Crystal record: BaSrLa2F10 (C2)

This crystal was built from BaLaF5 (C2/c; itself a constructed crystal) by replacing 50% of the Ba by Sr in an ordered pattern.

The geometry is from r2SCAN (500 eV cutoff) under symmetry constraints. Values from the hybrid HSE06 and PBEsol follow a separate relaxation.

Computing times, on virtual CPUs of a shared AMD EPYC server
Method | k-points | One run
r2SCAN | 6×6×4 | 2.1 min on 1 CPU
PBEsol | 6×6×4 | 65 s on 1 CPU
r2SCAN+SOC | 6×6×4 | 3.2 min on 8 CPUs
HISS+SOC | 4×4×3 | 3.8 min on 8 CPUs
HSE06 | 4×4×3 | 96 s on 2 CPUs
One run is the wall time to compute the 14-atom cell from scratch, at fixed geometry with those k-points, plus any analysis of its bands, orbitals and charges, which differs between methods. Semilocal runs correct the energies, forces and stresses of HISS+SOC and HSE06 for a coarse k-mesh, and a single run's time leaves them out.

The HSE06 k-mesh is coarse, which can put its gap about 0.05 eV off.

Band gap (eV): r2SCAN gives 7.44, HSE06 gives 9.14, PBEsol gives 6.73
Formation energy (eV/atom): r2SCAN gives −4.338, HSE06 gives −4.195, PBEsol gives −4.030
Volume per atom (Å³): r2SCAN gives 15.79, HSE06 gives 16.04, PBEsol gives 15.51
Harmonic-mean electron mass (m_e): HSE06 gives 0.700
Mean electronic permittivity: r2SCAN gives 2.46, PBEsol gives 2.62

In r2SCAN the gap is nearly direct; the valence edge is mainly F p; the conduction edge is mainly La f.

At 0 K, r2SCAN finds it unstable, with imaginary vibration at the zone centre (down to 35i cm⁻¹).

The crystal is monoclinic, C2 (No. 5), with a = 4.453 Å, b = 16.506 Å, c = 6.022 Å, β = 92.7°. Its sites are F 2b (0, 0.8724, 1/2), 2a (0, 0.1336, 0), 4c (0.006, 0.3053, 0.259), 4c (0.490, 0.1886, 0.265), 4c (0.266, 0.9595, 0.144), 4c (0.254, 0.0429, 0.644); Sr 2b (0, 0.1790, 1/2); Ba 2a (0, 0.8191, 0); La 2b (0, 0.4248, 1/2), 2a (0, 0.5783, 0). La has 8 F at 2.39 to 2.45 Å.